Relaxed structures: Fm-3m MnS(100) on Pnna GeAsSe(001)

4 cells of MnS(100) on 2 of GeAsSe(001), with [010] along [100]; the film is strained by −0.8% and −1.2% in the plane and +0.8% along its normal. The learned potential PET-MAD placed the film on the substrate, for up to three pairs of terminations. DFT then relaxed up to 6 Å on each side of the interface, with the rest of the substrate held and the rest of the film rigid, and the same atoms of each slab alone.

The interface (32 As, 32 Ge, 56 Mn, 56 S and 32 Se atoms), relaxed in r2SCAN+rVV10:
208
Lattice="10.1823 0 0 0 10.1889 0 0 0 53.76" pbc="T T F"
Se 4.739 1.583 7.089
Se 9.83 1.583 7.089
Se 2.9 8.609 7.087
Se 7.992 8.609 7.087
As 2.148 4.232 7.365
As 7.239 4.232 7.365
As 0.402 5.965 7.363
As 5.493 5.965 7.363
Ge 3.823 0 8.571
Ge 8.914 0 8.571
Ge 1.03 2.556 8.763
Ge 6.122 2.556 8.763
Ge 1.521 7.64 8.765
Ge 6.612 7.64 8.765
Ge 3.821 5.096 8.967
Ge 8.912 5.096 8.967
As 2.145 0.879 10.163
As 7.237 0.879 10.163
As 0.406 9.315 10.169
As 5.497 9.315 10.169
Se 4.718 3.491 10.443
Se 9.809 3.491 10.443
Se 2.925 6.698 10.443
Se 8.016 6.698 10.443
Se 2.181 3.502 13.066
Se 7.272 3.502 13.066
Se 0.365 6.687 13.066
Se 5.456 6.687 13.066
As 4.691 0.873 13.301
As 9.783 0.873 13.301
As 2.945 9.316 13.301
As 8.037 9.316 13.301
Ge 1.273 5.094 14.552
Ge 6.364 5.094 14.552
Ge 3.595 2.547 14.727
Ge 8.687 2.547 14.727
Ge 4.041 7.642 14.727
Ge 9.133 7.642 14.727
Ge 1.273 0 14.903
Ge 6.364 0 14.903
As 4.691 4.222 16.154
As 9.783 4.222 16.154
As 2.945 5.967 16.154
As 8.037 5.967 16.154
Se 2.181 1.592 16.389
Se 7.272 1.592 16.389
Se 0.365 8.597 16.389
Se 5.456 8.597 16.389
Se 4.726 1.592 18.988
Se 9.818 1.592 18.988
Se 2.91 8.597 18.988
Se 8.002 8.597 18.988
As 2.146 4.222 19.223
As 7.237 4.222 19.223
As 0.4 5.967 19.223
As 5.491 5.967 19.223
Ge 3.818 0 20.473
Ge 8.909 0 20.473
Ge 1.05 2.547 20.649
Ge 6.141 2.547 20.649
Ge 1.496 7.642 20.649
Ge 6.587 7.642 20.649
Ge 3.818 5.094 20.824
Ge 8.909 5.094 20.824
As 2.146 0.873 22.075
As 7.237 0.873 22.075
As 0.4 9.316 22.075
As 5.491 9.316 22.075
Se 4.726 3.502 22.31
Se 9.818 3.502 22.31
Se 2.91 6.687 22.31
Se 8.002 6.687 22.31
Se 2.209 3.538 24.948
Se 7.299 3.539 24.947
Se 0.339 6.651 24.945
Se 5.429 6.651 24.947
As 4.683 0.876 25.17
As 9.773 0.878 25.17
As 2.955 9.315 25.169
As 8.046 9.316 25.169
Ge 1.274 5.096 26.459
Ge 6.364 5.095 26.46
Ge 3.611 2.56 26.608
Ge 8.699 2.561 26.608
Ge 4.027 7.629 26.605
Ge 9.12 7.63 26.604
Ge 1.274 0.001 26.746
Ge 6.365 0 26.747
As 4.693 4.219 28.065
As 9.784 4.221 28.063
As 2.945 5.97 28.064
As 8.036 5.972 28.064
Se 2.087 1.666 28.214
Se 7.177 1.665 28.215
Se 0.461 8.524 28.213
Se 5.55 8.522 28.213
S 0.002 1.268 30.922
S 5.093 1.268 30.922
S 2.545 3.812 30.914
S 7.636 3.812 30.914
S 0.019 6.353 30.914
S 5.11 6.353 30.914
S 2.562 8.895 30.922
S 7.654 8.895 30.922
Mn 2.582 1.221 31.046
Mn 7.673 1.221 31.047
Mn 0.019 3.786 31.04
Mn 5.11 3.786 31.041
Mn 2.573 6.347 31.042
Mn 7.664 6.347 31.042
Mn 0.013 8.911 31.049
Mn 5.104 8.911 31.049
Mn 5.075 1.287 33.493
Mn 10.167 1.287 33.493
Mn 2.528 3.831 33.497
Mn 7.62 3.831 33.497
Mn 5.079 6.38 33.498
Mn 10.17 6.38 33.498
Mn 2.533 8.926 33.495
Mn 7.625 8.926 33.495
S 2.534 1.282 33.563
S 7.625 1.282 33.564
S 5.079 3.831 33.559
S 10.17 3.831 33.559
S 2.538 6.371 33.559
S 7.629 6.371 33.559
S 5.083 8.92 33.564
S 10.174 8.92 33.564
Mn 2.539 1.277 36.133
S 5.085 1.277 36.133
Mn 7.631 1.277 36.133
S 10.176 1.277 36.133
S 2.539 3.824 36.133
Mn 5.085 3.824 36.133
S 7.631 3.824 36.133
Mn 10.176 3.824 36.133
Mn 2.539 6.371 36.133
S 5.085 6.371 36.133
Mn 7.631 6.371 36.133
S 10.176 6.371 36.133
S 2.539 8.918 36.133
Mn 5.085 8.918 36.133
S 7.631 8.918 36.133
Mn 10.176 8.918 36.133
S 2.529 1.288 38.726
Mn 5.074 1.288 38.726
S 7.62 1.288 38.726
Mn 10.165 1.288 38.726
Mn 2.529 3.835 38.726
S 5.074 3.835 38.726
Mn 7.62 3.835 38.726
S 10.165 3.835 38.726
S 2.529 6.382 38.726
Mn 5.074 6.382 38.726
S 7.62 6.382 38.726
Mn 10.165 6.382 38.726
Mn 2.529 8.929 38.726
S 5.074 8.929 38.726
Mn 7.62 8.929 38.726
S 10.165 8.929 38.726
Mn 2.518 1.298 41.319
S 5.063 1.298 41.319
Mn 7.609 1.298 41.319
S 10.154 1.298 41.319
S 2.518 3.846 41.319
Mn 5.063 3.846 41.319
S 7.609 3.846 41.319
Mn 10.154 3.846 41.319
Mn 2.518 6.393 41.319
S 5.063 6.393 41.319
Mn 7.609 6.393 41.319
S 10.154 6.393 41.319
S 2.518 8.94 41.319
Mn 5.063 8.94 41.319
S 7.609 8.94 41.319
Mn 10.154 8.94 41.319
S 2.519 1.294 43.908
S 7.61 1.294 43.906
S 5.065 3.841 43.908
S 10.156 3.842 43.906
S 2.519 6.389 43.906
S 7.611 6.389 43.908
S 5.065 8.936 43.906
S 10.156 8.936 43.908
Mn 5.065 1.295 43.994
Mn 10.156 1.295 43.995
Mn 2.519 3.843 43.995
Mn 7.611 3.842 43.994
Mn 5.064 6.39 43.995
Mn 10.156 6.389 43.994
Mn 2.519 8.936 43.994
Mn 7.61 8.937 43.995
Mn 2.517 1.296 46.436
Mn 7.608 1.296 46.434
Mn 5.062 3.844 46.436
Mn 10.154 3.843 46.434
Mn 2.517 6.391 46.434
Mn 7.608 6.391 46.436
Mn 5.062 8.938 46.434
Mn 10.154 8.938 46.436
S 5.063 1.296 46.626
S 10.155 1.294 46.627
S 2.519 3.841 46.627
S 7.608 3.843 46.626
S 5.064 6.388 46.627
S 10.154 6.39 46.626
S 2.517 8.937 46.626
S 7.61 8.936 46.627

The strained slab of Fm-3m MnS(100) alone (56 Mn and 56 S atoms), relaxed in r2SCAN+rVV10:
112
Lattice="10.1823 0 0 0 10.1889 0 0 0 30.24" pbc="T T F"
S 0.013 1.261 7.249
S 5.104 1.26 7.249
S 2.558 3.808 7.249
S 7.649 3.808 7.249
S 0.011 6.355 7.249
S 5.103 6.355 7.249
S 2.557 8.902 7.249
S 7.648 8.902 7.249
Mn 2.576 1.243 7.463
Mn 7.667 1.243 7.463
Mn 0.03 3.79 7.463
Mn 5.122 3.79 7.464
Mn 2.575 6.337 7.463
Mn 7.666 6.337 7.463
Mn 0.029 8.885 7.463
Mn 5.12 8.884 7.464
Mn 5.073 1.29 9.847
Mn 10.165 1.29 9.848
Mn 2.528 3.837 9.847
Mn 7.619 3.837 9.847
Mn 5.073 6.384 9.848
Mn 10.164 6.384 9.847
Mn 2.527 8.931 9.848
Mn 7.619 8.931 9.848
S 2.537 1.281 9.95
S 7.628 1.281 9.95
S 5.082 3.828 9.95
S 10.173 3.828 9.95
S 2.536 6.375 9.95
S 7.627 6.375 9.95
S 5.082 8.923 9.95
S 10.173 8.922 9.95
S 0.004 1.269 12.527
Mn 2.55 1.269 12.527
S 5.095 1.269 12.527
Mn 7.641 1.269 12.527
Mn 0.004 3.816 12.527
S 2.55 3.816 12.527
Mn 5.095 3.816 12.527
S 7.641 3.816 12.527
S 0.004 6.364 12.527
Mn 2.55 6.364 12.527
S 5.095 6.364 12.527
Mn 7.641 6.364 12.527
Mn 0.004 8.911 12.527
S 2.55 8.911 12.527
Mn 5.095 8.911 12.527
S 7.641 8.911 12.527
S 2.539 1.28 15.121
Mn 5.084 1.28 15.121
S 7.63 1.28 15.121
Mn 10.175 1.28 15.121
Mn 2.539 3.827 15.121
S 5.084 3.827 15.121
Mn 7.63 3.827 15.121
S 10.175 3.827 15.121
S 2.539 6.375 15.121
Mn 5.084 6.375 15.121
S 7.63 6.375 15.121
Mn 10.175 6.375 15.121
Mn 2.539 8.922 15.121
S 5.084 8.922 15.121
Mn 7.63 8.922 15.121
S 10.175 8.922 15.121
Mn 2.528 1.291 17.714
S 5.073 1.291 17.714
Mn 7.619 1.291 17.714
S 10.164 1.291 17.714
S 2.528 3.838 17.714
Mn 5.073 3.838 17.714
S 7.619 3.838 17.714
Mn 10.164 3.838 17.714
Mn 2.528 6.386 17.714
S 5.073 6.386 17.714
Mn 7.619 6.386 17.714
S 10.164 6.386 17.714
S 2.528 8.933 17.714
Mn 5.073 8.933 17.714
S 7.619 8.933 17.714
Mn 10.164 8.933 17.714
S 2.53 1.287 20.303
S 7.62 1.287 20.3
S 5.075 3.834 20.303
S 10.166 3.834 20.3
S 2.529 6.382 20.3
S 7.621 6.381 20.303
S 5.075 8.929 20.3
S 10.166 8.928 20.303
Mn 5.075 1.288 20.389
Mn 10.166 1.288 20.389
Mn 2.529 3.835 20.389
Mn 7.621 3.835 20.389
Mn 5.074 6.383 20.389
Mn 10.166 6.382 20.389
Mn 2.53 8.929 20.389
Mn 7.62 8.93 20.389
Mn 2.527 1.289 22.831
Mn 7.618 1.289 22.829
Mn 5.073 3.836 22.831
Mn 10.164 3.836 22.829
Mn 2.527 6.383 22.829
Mn 7.618 6.383 22.831
Mn 5.073 8.931 22.829
Mn 10.164 8.931 22.831
S 5.073 1.288 23.021
S 10.165 1.287 23.021
S 2.529 3.834 23.021
S 7.619 3.836 23.021
S 5.074 6.381 23.021
S 10.164 6.383 23.021
S 2.527 8.93 23.021
S 7.62 8.928 23.021
